Crystal record: Sn2Sc2Te5 (P-3m1)

Sn2Sc2Te5 was modelled from Sn2Sb2Te5 (P-3m1; itself a constructed crystal) by replacing Sb by Sc.

How was it computed?
Structure relaxed by r2SCAN+rVV10 in the program VASP. Also run on that structure: the hybrid HSE06 (VASP). Relaxed separately: rev-vdW-DF2 (VASP).

Computing times, on virtual CPUs of a shared AMD EPYC server
Method | k-points | One run
r2SCAN+rVV10 (VASP) | 8×8×2 | 3.6 min on 2 CPUs
rev-vdW-DF2 (VASP) | 8×8×2 | 3.2 min on 1 CPU
MVS (VASP) | 8×8×2 | 5.7 min on 1 CPU
LAK (VASP) | 8×8×2 | 33 min on 1 CPU
HSE06 (VASP) | 4×4×1 | 3.3 min on 6 CPUs
One run is the wall time to compute the 9-atom cell from scratch, at fixed geometry with those k-points, plus any analysis of its bands, orbitals and charges, which differs between methods.

Spin-orbit coupling is left out of the properties listed below, though the crystal holds Te.

Where are the atoms?
The crystal is trigonal (P-3m1). Its primitive cell in fractional coordinates:
a, b, c = 4.288, 4.288, 17.64 Å; α, β, γ = 90°, 90°, 120°
Sn 0.3333 0.6667 0.1079
Sn 0.6667 0.3333 0.8921
Sc 0 0 0.3239
Sc 0 0 0.6761
Te 0 0 0
Te 0.3333 0.6667 0.4053
Te 0.6667 0.3333 0.5947
Te 0.3333 0.6667 0.7815
Te 0.6667 0.3333 0.2185

What does the calculation predict?
Property | r2SCAN+rVV10 | HSE06 | rev-vdW-DF2
Band gap (eV) | 0.19 | 0.43 | 0.06
Formation energy (eV/atom) | −0.865 | n/a | −0.768
Volume per atom (Å³) | 31.21 | n/a | 31.08

Local-orbital vdW-DF2 in the program SIESTA disagrees on the volume per atom, giving 35.27 Å³.